Relaxed structures: amorphous SiO2/HfO2 with an oxide layer of 75% Gd and 25% Ta

Each slab has the added oxide between SiO2 below and HfO2 above. Learned potentials melted, quenched and relaxed it. DFT then relaxed only its middle, for up to 12 steps.

A slab (Gd6Hf24O110Si24Ta2), relaxed in r2SCAN:
166
Lattice="10.5 0 0 0 10.5 0 0 0 29" pbc="T T F"
O 1.223 1.496 5.11
O 0.797 4.043 5.103
O 8.543 4.627 5.079
O 10.306 6.548 5.101
O 5.775 4.204 5.34
O 3.434 2.932 5.395
O 0.224 9.252 5.439
Si 10.056 5 5.584
Si 1.808 2.898 5.719
Si 1.114 0.074 5.892
Si 7.151 4.893 5.903
O 6.842 6.506 5.935
O 2.092 7.518 5.931
O 2.669 10.062 5.945
Si 0.482 7.724 5.983
O 4.549 8.046 6.241
Si 4.738 3.371 6.297
Si 3.081 8.616 6.579
Si 5.918 7.465 6.872
O 5.706 2.26 7.068
O 10.038 4.964 7.215
O 0.391 0.531 7.26
O 8.363 1.619 7.445
O 1.788 3.089 7.357
O 7.397 4.171 7.35
O 6.677 8.809 7.354
O 4.088 4.281 7.494
O 0.072 7.45 7.559
Si 7.131 2.637 7.835
Si 9.507 0.617 8.067
O 2.691 8.867 8.144
Si 2.647 4.184 8.229
O 1.87 5.605 8.219
Si 0.286 5.98 8.239
O 5.611 6.534 8.165
O 8.942 9.605 8.172
Si 7.537 9.067 8.7
O 7.003 2.608 9.461
O 4.123 10.444 9.549
O 9.906 1.211 9.554
Si 6.333 6.569 9.611
O 7.472 7.742 9.608
Si 2.803 9.507 9.589
O 6.776 10.214 9.572
O 2.817 3.649 9.736
O 10.155 5.897 9.688
O 1.528 10.371 9.947
O 7.188 5.325 10.132
Si 5.439 10.409 10.472
Si 0.494 0.852 10.707
O 5.105 6.713 10.661
O 2.967 8.356 10.725
Si 6.881 2.245 11.053
O 5.544 1.323 11.235
O 1.417 2.079 11.344
Si 2.248 3.509 11.257
Si 10.422 5.653 11.257
O 1.186 4.715 11.498
Si 4.292 7.852 11.522
O 5.266 9.177 11.521
Si 7.536 5.006 11.685
O 8.085 1.506 11.768
O 9.124 4.861 11.843
O 6.626 3.652 11.922
O 0.127 7.124 11.897
O 10.498 0.099 12.044
O 3.393 3.656 12.351
O 6.926 6.017 12.789
O 3.94 7.101 12.872
Gd 4.782 5.145 13.134
Gd 8.605 0.284 13.439
Si 10.295 7.754 13.354
O 8.845 8.517 13.371
Gd 1.629 0.191 13.668
O 0.922 8.709 13.994
O 5.905 9.035 14.114
O 10.04 6.371 14.248
O 3.822 0.484 14.396
O 10.355 1.317 14.433
O 6.511 1.071 14.485
Gd 7.254 7.443 14.545
Si 5.335 10.412 14.648
O 5.492 5.894 15.167
O 2.146 2.683 15.687
O 10.427 4.034 16.028
O 8.167 10.029 15.963
O 1.576 0.312 16.147
Ta 0.36 2.088 16.086
Ta 10.389 5.965 16.09
O 1.414 6.87 16.348
O 5.221 10.386 16.331
O 8.716 2.216 16.369
O 8.935 7.267 16.385
Hf 7.018 1.249 16.485
Hf 3.454 1.385 16.466
O 5.142 2.527 16.574
Hf 5.109 6.376 16.979
O 6.488 7.913 17.133
O 3.832 7.92 17.197
Gd 1.735 8.847 17.332
Hf 8.403 8.838 17.535
O 0.197 1.887 18.047
O 3.791 5.166 17.998
O 6.518 5.17 18.032
O 10.117 5.54 18.058
O 3.417 10.34 18.061
Gd 8.947 3.559 18.245
Hf 5.13 9.16 18.181
O 10.184 9.554 18.193
O 6.945 10.358 18.207
O 6.924 2.518 18.272
O 3.262 2.381 18.35
Hf 5.063 3.481 18.474
O 1.62 7.439 19.282
O 8.489 7.445 19.291
O 5.151 7.373 19.356
Hf 10.229 0.585 19.603
Hf 3.203 6.133 19.678
Hf 6.897 6.23 19.724
Hf 10.361 6.444 19.749
Hf 3.465 0.959 19.759
Hf 7.036 1.136 19.817
O 8.828 2.076 19.862
O 5.172 2.14 20
O 5.04 10.103 20.097
O 1.616 0.062 20.163
O 5.06 4.893 20.218
O 8.57 5.007 20.188
O 1.565 5.07 20.214
O 8.532 10.143 20.253
O 3.332 0.879 21.821
O 6.837 0.879 21.822
O 10.325 0.882 21.826
O 3.341 6.133 21.827
O 6.836 6.132 21.83
O 10.335 6.134 21.835
O 3.335 3.605 22.012
O 6.835 3.604 22.021
O 10.332 3.608 22.024
O 3.331 8.853 22.02
O 6.835 8.851 22.023
O 10.33 8.854 22.027
Hf 1.586 4.724 22.311
Hf 5.085 4.723 22.309
Hf 8.583 4.724 22.317
Hf 1.581 9.971 22.31
Hf 5.084 9.967 22.304
Hf 8.581 9.971 22.311
Hf 3.333 2.136 23.403
Hf 6.832 2.131 23.408
Hf 10.331 2.136 23.411
Hf 3.334 7.385 23.414
Hf 6.833 7.384 23.417
Hf 10.332 7.387 23.421
O 1.581 0.844 23.778
O 5.084 0.84 23.773
O 8.579 0.841 23.784
O 1.586 3.284 23.833
O 5.08 3.281 23.834
O 8.581 3.283 23.841
O 1.591 6.092 23.785
O 5.084 6.089 23.787
O 8.582 6.091 23.793
O 1.582 8.535 23.841
O 5.083 8.533 23.837
O 8.581 8.535 23.845

A slab (Gd6Hf24O110Si24Ta2), relaxed in r2SCAN:
166
Lattice="10.5 0 0 0 10.5 0 0 0 29" pbc="T T F"
O 4.267 8.167 5.011
O 4.216 2.88 5.139
O 5.078 5.465 5.065
O 3.462 0.288 5.254
O 1.594 2.156 5.533
O 9.48 2.924 5.451
O 6.843 3.628 5.503
O 1.657 8.867 5.65
Si 5.203 6.975 5.69
Si 3.172 1.799 5.81
Si 5.261 3.991 5.764
O 6.788 7.422 5.793
Si 3.259 9.254 5.761
O 10.28 0.239 5.886
O 8.656 5.58 5.974
O 9.494 8.159 6.022
Si 0.085 1.847 6.082
Si 8.335 3.964 6.078
Si 0.212 9.227 6.373
Si 8.275 7.118 6.454
O 4.516 6.729 7.13
O 3.715 9.208 7.332
O 3.427 1.845 7.421
O 4.916 3.97 7.377
O 0.013 2.103 7.684
O 8.313 3.641 7.659
O 0.502 9.185 7.992
O 8.092 7.309 8.074
Si 3.869 7.798 8.129
Si 4.4 2.756 8.35
O 0.085 6.511 8.445
Si 9.313 2.744 8.552
O 2.362 7.375 8.557
O 5.733 1.923 8.745
Si 0.893 7.871 8.887
O 10.125 3.883 9.363
O 3.487 3.483 9.469
O 4.706 7.904 9.539
O 8.63 1.813 9.628
Si 10.359 5.416 9.635
O 6.649 5.694 9.622
Si 7.836 6.806 9.562
O 4.813 10.341 10.169
Si 5.55 1.25 10.329
O 9.049 6.051 10.35
O 1.197 5.413 10.506
O 7.515 8.059 10.541
O 0.779 8.156 10.48
Si 4.539 8.906 10.809
Si 3.842 3.571 11.035
Si 6.483 4.98 11.07
O 6.884 1.079 11.19
Si 8.116 2.161 11.154
O 7.348 3.642 11.173
O 4.557 2.151 11.3
O 4.91 4.731 11.364
O 3.096 8.763 11.476
Si 1.651 8.13 11.871
O 2.651 3.954 12.034
Si 1.497 5.127 12.057
Si 7.152 7.751 12.097
O 5.64 8.648 12.11
O 6.665 6.157 12.204
O 9.207 2.042 12.256
O 2.014 6.63 12.513
O 0.302 4.646 12.968
O 0.791 8.912 12.954
O 8.105 7.963 13.299
O 4.28 0.16 13.381
Si 5.116 9.389 13.77
Gd 10.335 2.455 14.059
Gd 4.934 5.803 14.229
O 4.294 8.046 14.211
Si 0.365 9.335 14.512
O 10.342 0.332 14.593
Gd 4.158 1.984 14.614
O 2.163 2.967 14.559
O 5.511 3.718 14.562
Gd 9.992 5.94 14.643
O 6.435 9.64 14.593
O 8.954 3.967 14.851
O 9.849 8.219 15.14
O 6.762 6.292 15.177
O 1.722 9.066 15.352
O 1.416 5.489 15.617
Gd 7.689 8.213 15.647
Gd 7.225 4.327 16.037
Hf 3.27 8.188 16.037
Ta 1.99 3.835 16.287
O 4.1 6.276 16.278
O 4.294 9.758 16.438
O 3.706 2.802 16.576
O 0.429 2.904 16.623
O 9.002 6.097 16.722
O 8.056 3.806 18.026
O 5.5 4.441 18.076
O 2.757 4.521 18.099
O 3.029 7.98 18.079
O 5.559 7.963 18.15
O 8.285 8.259 18.087
O 0.392 0.858 18.246
O 8.437 0.92 18.2
O 5.651 1.086 18.159
O 0.316 8.012 18.175
O 3.156 0.962 18.374
Hf 9.749 2.626 18.42
O 0.021 4.668 18.448
Hf 4.449 6.218 18.375
Ta 9.724 6.431 18.436
Hf 4.501 9.867 18.44
Hf 4.381 2.668 18.511
Hf 9.711 9.778 18.649
Hf 7.079 1.032 19.69
Hf 7.005 4.361 19.661
Hf 1.843 8.018 19.733
Hf 6.976 8.002 19.652
Hf 1.773 0.962 19.751
Hf 1.657 4.557 19.793
O 5.987 6.179 19.823
O 0.692 2.737 19.87
O 8.483 6.245 19.918
O 5.995 9.771 19.88
O 5.909 2.74 19.995
O 0.678 6.365 20.005
O 3.234 6.228 20.082
O 3.246 9.645 20.149
O 0.687 9.686 20.057
O 8.504 2.702 20.191
O 3.189 2.835 20.162
O 8.485 9.737 20.212
O 2.096 0.986 21.808
O 7.346 0.983 21.808
O 2.096 4.484 21.809
O 7.344 4.485 21.81
O 2.096 7.985 21.807
O 7.346 7.981 21.807
O 4.624 0.986 22.009
O 9.876 0.982 22.008
O 4.624 4.488 22.008
O 9.874 4.48 22.009
O 4.625 7.986 22.006
O 9.874 7.983 22.005
Hf 3.513 2.736 22.292
Hf 8.763 2.731 22.294
Hf 3.513 6.237 22.293
Hf 8.764 6.232 22.292
Hf 3.513 9.734 22.293
Hf 8.764 9.733 22.292
Hf 0.852 0.981 23.395
Hf 6.099 0.984 23.395
Hf 0.85 4.48 23.395
Hf 6.098 4.485 23.396
Hf 0.849 7.981 23.394
Hf 6.101 7.983 23.394
O 2.147 2.732 23.766
O 4.953 2.737 23.821
O 7.394 2.733 23.764
O 10.206 2.73 23.82
O 2.147 6.235 23.766
O 4.956 6.237 23.82
O 7.398 6.236 23.767
O 10.207 6.231 23.817
O 2.147 9.733 23.766
O 4.955 9.734 23.819
O 7.396 9.736 23.764
O 10.206 9.731 23.819

A slab (Gd6Hf24O110Si24Ta2), relaxed in r2SCAN:
166
Lattice="10.5 0 0 0 10.5 0 0 0 30" pbc="T T F"
O 6.141 0.869 5.48
O 4.824 8.987 5.601
O 6.362 3.542 5.706
O 5.346 5.989 5.658
O 8.602 1.873 5.767
O 3.577 0.885 6.1
Si 7.016 2.098 6.107
Si 4.957 0.007 6.208
O 0.947 1.643 6.241
O 10.083 3.88 6.23
O 1.465 5.712 6.334
O 9.335 6.486 6.291
Si 5.143 7.518 6.268
Si 9.977 2.309 6.575
Si 5.979 4.816 6.636
O 6.708 7.78 6.748
Si 10.425 5.354 6.786
Si 2.174 0.802 6.921
O 1.809 9.721 6.892
O 3.753 7.246 7.131
Si 7.979 6.825 7.166
O 7.331 5.355 7.355
Si 2.366 6.455 7.485
O 6.782 2.084 7.719
O 5.356 10.391 7.805
O 5.014 4.557 7.917
O 1.222 7.476 8.03
O 9.706 1.882 8.122
Si 1.21 9.049 8.24
O 10.347 5.186 8.401
O 2.41 1.189 8.517
O 8.545 7.534 8.486
O 10.334 9.829 8.515
Si 6.513 0.741 8.576
O 2.702 5.34 8.612
O 7.905 10.429 8.595
Si 9.359 0.531 8.956
Si 4.13 4.897 9.233
O 2.06 9.501 9.626
O 3.886 3.308 9.665
Si 10.049 4.887 9.933
Si 2.323 0.585 10.013
O 5.984 1.39 9.99
Si 8.608 7.337 10.132
O 8.664 5.685 10.319
O 9.87 3.346 10.369
O 9.243 0.783 10.547
O 4.909 5.576 10.454
Si 4.676 2.238 10.598
O 3.649 0.984 10.845
O 1.137 1.351 10.851
O 0.714 5.465 10.892
O 7.526 8.233 10.881
O 10.03 7.798 10.969
Si 10.199 1.993 11.219
O 5.088 3.226 11.837
Si 0.319 6.664 11.945
Si 5.226 4.896 11.96
Gd 8.298 9.769 12.176
O 6.678 5.168 12.53
O 1.743 7.158 12.549
O 9.553 2.162 12.642
O 4.067 5.641 12.844
Gd 8.614 4.261 13.084
O 9.78 6.13 13.052
O 6.76 0.09 13.405
Si 2.834 6.424 13.549
O 8.579 9.155 14.348
O 2.037 5.311 14.408
O 3.365 7.589 14.562
Si 7.324 10.173 14.849
O 9.965 3.601 14.894
O 1.371 10.164 14.874
O 7.481 3.916 15.015
O 2.017 2.452 15.188
Si 1.386 1.02 15.694
O 7.827 0.907 15.816
O 4.787 4.296 15.846
Hf 0.84 4.675 15.79
O 6.504 9.114 15.842
O 5.088 1.414 15.973
O 0.101 6.574 15.981
Gd 4.982 7.451 16.041
Gd 8.691 7.699 16.043
Si 6.366 4.256 16.128
Gd 1.548 8.334 16.111
Hf 3.696 2.615 16.346
Hf 8.819 2.724 16.31
O 10.463 1.349 16.47
O 6.639 5.851 16.682
O 2.575 0.749 16.878
O 10.015 9.087 16.875
O 3.19 7.082 17.209
O 6.871 3.224 17.282
O 2.233 4.287 17.292
O 9.741 4.361 17.335
Gd 6.341 0.869 17.681
Hf 9.922 0.079 18.183
O 8.702 1.853 18.302
O 1.633 9.329 18.294
O 4.139 2.142 18.361
O 8.255 7.101 18.426
O 5.425 7.565 18.364
O 8.039 9.875 18.502
Hf 2.9 5.7 18.595
O 4.603 10.06 18.575
O 1.049 6.545 18.738
Ta 2.853 0.334 18.832
Ta 6.498 6.022 18.803
O 1.106 1.341 18.874
Hf 9.73 5.655 18.881
O 4.952 4.861 18.996
O 7.812 4.739 19.446
O 10.089 9.446 19.95
Hf 8.344 2.84 20.012
O 2.701 4.14 20.029
O 10.157 4.118 20.047
Hf 1.232 8.192 20.031
Hf 8.207 8.582 20.031
Hf 4.505 3.092 20.054
Hf 4.779 8.591 20.076
Hf 1.145 2.82 20.163
O 6.398 2.191 20.27
O 3.073 6.981 20.346
O 2.88 9.534 20.377
O 3.029 1.636 20.537
O 6.454 6.859 20.526
O 6.456 9.447 20.53
O 9.863 6.985 20.556
O 9.886 1.693 20.66
O 1.193 2.859 22.181
O 4.686 2.862 22.18
O 8.194 2.859 22.178
O 1.191 8.109 22.176
O 4.686 8.111 22.176
O 8.194 8.109 22.174
O 1.196 0.333 22.371
O 4.694 0.336 22.37
O 8.195 0.334 22.372
O 1.197 5.581 22.372
O 4.694 5.585 22.371
O 8.196 5.583 22.366
Hf 2.944 1.453 22.664
Hf 6.446 1.451 22.662
Hf 9.946 1.451 22.664
Hf 2.944 6.702 22.663
Hf 6.446 6.701 22.657
Hf 9.947 6.7 22.659
Hf 1.196 4.116 23.765
Hf 4.694 4.119 23.763
Hf 8.197 4.117 23.759
Hf 1.194 9.364 23.761
Hf 4.694 9.368 23.761
Hf 8.195 9.363 23.759
O 2.944 2.826 24.136
O 6.444 2.826 24.13
O 9.945 2.824 24.134
O 2.942 8.075 24.132
O 6.445 8.075 24.125
O 9.944 8.072 24.129
O 2.946 0.017 24.19
O 6.445 0.015 24.189
O 9.946 0.014 24.191
O 2.947 5.268 24.192
O 6.448 5.267 24.186
O 9.944 5.266 24.188

A slab (Gd6Hf24O110Si24Ta2), relaxed in r2SCAN:
166
Lattice="10.5 0 0 0 10.5 0 0 0 29" pbc="T T F"
O 1.266 4.502 5.044
O 9.204 5.132 5.221
O 0.423 7.21 5.152
O 2.024 1.841 5.369
O 6.231 4.824 5.409
O 1.295 9.807 5.437
O 7.524 7.031 5.477
Si 0.225 5.643 5.608
O 9.134 9.117 5.592
O 6.347 9.361 5.558
O 3.734 3.728 5.753
Si 7.704 5.474 5.815
Si 2.143 3.384 5.873
Si 0.193 8.676 5.877
Si 7.675 8.526 6.039
O 3.873 10.435 5.961
Si 2.305 0.413 6.103
Si 4.957 4.532 6.437
Si 5.14 9.681 6.634
O 4.251 5.845 7.075
O 0.579 5.734 7.202
O 1.551 3.405 7.415
O 7.866 5.01 7.364
O 4.654 8.32 7.373
O 0.396 8.59 7.469
O 2.048 0.667 7.686
O 5.615 3.677 7.654
O 7.579 8.41 7.664
O 5.914 10.472 7.835
O 7.849 2.363 8.103
Si 7.139 3.821 8.183
Si 4.088 7.032 8.163
O 10.145 0.927 8.292
Si 1.022 4.642 8.326
O 2.556 7.418 8.513
Si 7.001 9.549 8.659
Si 1.189 8.236 8.817
Si 1.088 0.56 8.947
Si 8.825 1.465 9.059
O 2.345 4.836 9.311
O 8.025 0.089 9.374
O 10.342 4.713 9.451
O 4.879 6.695 9.49
O 1.33 9.607 9.614
O 6.928 4.36 9.672
O 0.239 7.269 9.757
O 6.352 8.814 9.937
O 1.353 1.501 10.216
O 9.396 2.304 10.343
Si 10.174 5.974 10.532
Si 5.466 7.673 10.632
Si 2.721 4.446 10.875
O 8.614 5.868 10.879
O 4.094 3.539 10.986
Si 7.145 5.263 10.954
Si 0.367 2.38 11.153
O 1.365 3.641 11.412
O 6.393 6.63 11.43
O 4.378 8.362 11.574
O 2.981 5.678 11.833
O 5.723 1.78 12.111
Si 5.207 3.269 12.148
O 6.592 4.284 12.143
O 0.226 5.978 12.072
O 10.419 1.919 12.623
Si 4.254 8.342 13.197
Gd 6.717 0.552 13.544
O 9.263 4.185 13.506
Si 10.146 5.569 13.543
O 4.636 3.789 13.623
O 5.057 6.996 13.815
O 2.748 8.139 13.755
O 5.057 9.569 13.824
Si 9.651 2.591 13.91
Gd 3.042 5.877 13.983
O 8.941 6.653 13.982
Gd 6.781 5.599 14.21
O 8.336 1.8 14.277
O 0.863 5.425 14.608
O 10.255 9.147 14.592
O 0.199 2.666 15.124
O 5.76 1.54 15.22
Ta 8.85 8.216 15.251
O 7.447 9.516 15.254
Ta 4.762 3.126 15.594
O 3.309 4.529 15.743
O 3.019 2.089 15.801
O 6.292 4.274 15.83
Gd 1.686 8.608 15.871
O 7.102 6.96 15.961
Gd 5.249 8.741 15.998
Hf 1.576 3.573 16.139
O 3.525 7.193 16.224
O 3.346 9.96 16.196
O 9.902 7.606 16.654
Gd 7.048 1.329 17.265
Hf 3.312 0.924 17.532
O 4.901 2.501 17.464
O 8.927 2.444 17.665
O 1.235 4.851 17.706
O 5.263 10.391 17.743
O 1.518 2.284 17.75
O 8.683 5.084 17.795
Hf 6.892 6.086 17.838
O 1.353 10.201 17.753
O 8.78 10.334 17.805
O 5.045 5.131 17.976
O 1.615 7.421 17.963
Hf 3.54 6.533 18.149
O 5.422 7.659 18.146
Hf 10.341 1.15 18.262
Hf 10.255 6.413 18.31
O 8.1 7.44 18.661
O 6.839 2.585 19.215
Hf 5.089 3.642 19.336
Hf 8.603 3.692 19.312
Hf 1.64 3.685 19.423
Hf 1.615 8.959 19.384
Hf 8.67 9.144 19.416
Hf 5.022 9.249 19.395
O 3.353 2.614 19.456
O 3.405 7.935 19.593
O 10.37 7.92 19.644
O 3.322 10.416 19.638
O 10.375 2.576 19.715
O 6.887 5.081 19.784
O 3.179 5.162 19.771
O 10.327 5.12 19.875
O 6.864 10.024 19.878
O 10.377 10.403 19.886
O 1.594 3.947 21.484
O 5.098 3.939 21.487
O 8.594 3.942 21.484
O 1.589 9.193 21.484
O 5.096 9.19 21.489
O 8.586 9.193 21.487
O 1.595 1.217 21.685
O 5.095 1.214 21.692
O 8.592 1.218 21.688
O 1.593 6.47 21.669
O 5.091 6.463 21.677
O 8.59 6.467 21.674
Hf 3.342 0.103 21.98
Hf 6.843 0.1 21.98
Hf 10.341 0.103 21.973
Hf 6.842 5.348 21.967
Hf 3.34 5.35 21.967
Hf 10.341 5.352 21.962
Hf 1.595 2.689 23.07
Hf 5.096 2.685 23.074
Hf 8.596 2.688 23.072
Hf 1.591 7.933 23.063
Hf 5.093 7.931 23.067
Hf 8.591 7.932 23.066
O 3.342 3.977 23.439
O 6.846 3.976 23.442
O 10.344 3.978 23.435
O 3.337 9.221 23.442
O 6.84 9.22 23.447
O 10.337 9.222 23.438
O 3.344 1.537 23.506
O 6.846 1.535 23.508
O 10.346 1.537 23.501
O 3.339 6.781 23.493
O 6.841 6.779 23.494
O 10.342 6.782 23.489

A slab (Gd6Hf24O110Si24Ta2), relaxed in r2SCAN:
166
Lattice="10.5 0 0 0 10.5 0 0 0 30" pbc="T T F"
O 4.432 2.27 5.421
O 1.666 3.479 5.538
O 6.175 0.134 5.706
O 7.003 2.709 5.839
O 9.395 3.806 5.765
Si 5.783 1.675 6.148
O 8.606 9.774 6.09
Si 3.135 2.977 6.154
O 7.207 5.324 6.381
O 6.801 7.912 6.363
O 0.163 8.031 6.413
Si 0.353 3.848 6.489
Si 7.929 3.869 6.492
Si 7.053 9.508 6.532
O 0.58 0.2 6.646
O 3.737 4.37 6.719
Si 10.016 9.482 6.829
O 2.503 6.864 6.866
O 0.433 5.36 7.106
O 2.725 1.775 7.159
Si 6.63 6.561 7.268
Si 0.928 6.899 7.319
Si 3.577 5.791 7.465
Si 1.262 1.297 7.649
O 0.365 2.667 7.636
O 5.041 6.431 7.556
O 5.627 1.62 7.782
O 8.175 3.65 8.078
O 6.676 9.743 8.105
O 9.646 9.429 8.397
O 7.392 6.573 8.712
Si 6.426 0.661 8.84
O 2.892 5.455 8.896
O 0.65 7.372 8.874
O 1.536 0.612 9.078
O 7.923 1.244 9.103
Si 8.107 2.829 9.438
Si 10.138 8.463 9.595
O 6.774 3.425 10.111
O 5.536 1.117 10.191
O 4.188 3.635 10.197
Si 7.277 7.273 10.201
O 8.766 8.007 10.333
O 5.858 8.171 10.316
Si 3.293 4.986 10.353
Si 1.969 10.131 10.398
O 9.295 2.921 10.518
O 3.275 9.06 10.49
O 0.62 9.24 10.638
Si 5.44 2.725 10.656
O 3.96 6.343 10.95
O 1.916 4.528 11.057
Si 4.408 7.942 11.12
O 7.179 6.336 11.49
O 2.183 0.67 11.645
Si 9.422 2.808 12.13
O 5.479 2.934 12.25
O 10.351 1.529 12.543
Si 1.331 4.34 12.545
O 10.22 4.148 12.589
O 4.635 7.952 12.75
Si 1.437 1.397 12.891
O 8.03 2.643 12.914
O 1.959 2.939 13.189
O 1.728 5.607 13.402
Gd 6.574 6.817 13.446
Si 6.57 3.18 13.454
O 6.834 4.702 14.007
O 1.767 0.652 14.276
O 5.849 2.288 14.577
Gd 2.777 6.878 14.616
O 8.605 6.942 14.742
O 0.852 7.901 15.024
Gd 4.658 0.69 15.203
O 5.119 6.397 15.32
O 5.995 9.312 15.351
Si 9.826 7.712 15.524
O 3.319 9.074 15.585
O 10.408 4.142 15.831
O 2.869 4.301 15.776
O 9.516 9.306 15.782
Gd 8.401 5.016 16.145
Gd 1.294 10.064 16.055
Ta 1.327 3.122 16.224
Hf 4.873 8.122 16.454
O 2.87 1.55 16.621
O 0.076 1.607 16.637
O 6.335 1.013 16.698
Hf 4.563 4.924 16.693
O 6.419 4.124 16.817
Gd 7.653 9.706 16.777
O 9.834 6.797 16.925
O 3.282 6.639 16.965
O 6.618 7.606 17.434
Hf 6.497 2.416 18.005
O 1.375 3.318 18.134
O 8.495 3.307 18.177
O 4.448 3.444 18.2
O 4.285 8.774 18.307
O 1.211 8.39 18.431
O 8.235 0.724 18.522
O 8.813 8.646 18.462
Hf 9.967 1.788 18.624
O 5.096 5.998 18.648
O 1.305 0.65 18.665
Hf 3.075 1.814 18.726
O 8.086 6.016 18.667
O 4.881 0.998 18.821
O 1.204 5.968 18.775
Hf 2.917 7.201 18.903
Ta 10.069 7.204 18.915
Si 6.595 6.89 18.989
O 6.512 3.343 19.948
O 6.529 8.334 19.86
Hf 1.29 4.415 20.046
Hf 8.288 4.411 19.988
Hf 4.821 9.828 20.012
O 10.106 3.254 20.111
Hf 4.775 4.444 20.069
Hf 1.326 9.71 20.095
Hf 8.289 9.775 20.084
O 2.973 3.264 20.215
O 9.988 0.507 20.439
O 3.111 5.78 20.45
O 9.926 5.79 20.445
O 10.151 8.405 20.448
O 2.998 8.535 20.402
O 3.052 0.521 20.483
O 6.559 5.828 20.514
O 6.586 0.282 20.601
O 1.294 4.597 22.16
O 4.793 4.6 22.158
O 8.303 4.598 22.16
O 1.295 9.847 22.159
O 8.303 9.847 22.16
O 4.797 9.851 22.159
O 1.295 1.875 22.355
O 4.791 1.878 22.352
O 8.292 1.876 22.357
O 1.291 7.125 22.358
O 4.791 7.127 22.355
O 8.289 7.125 22.358
Hf 3.042 0.764 22.642
Hf 6.541 0.766 22.643
Hf 10.043 0.762 22.642
Hf 3.04 6.015 22.644
Hf 6.539 6.014 22.645
Hf 10.04 6.012 22.645
Hf 1.294 3.349 23.744
Hf 4.792 3.35 23.742
Hf 8.295 3.349 23.744
Hf 1.292 8.6 23.744
Hf 4.792 8.6 23.744
Hf 8.292 8.599 23.744
O 3.042 4.645 24.117
O 6.543 4.643 24.114
O 10.045 4.644 24.119
O 3.042 9.895 24.115
O 6.544 9.894 24.114
O 10.044 9.893 24.117
O 3.044 2.203 24.169
O 6.54 2.204 24.168
O 10.044 2.203 24.166
O 3.043 7.455 24.17
O 6.538 7.453 24.172
O 10.039 7.452 24.169
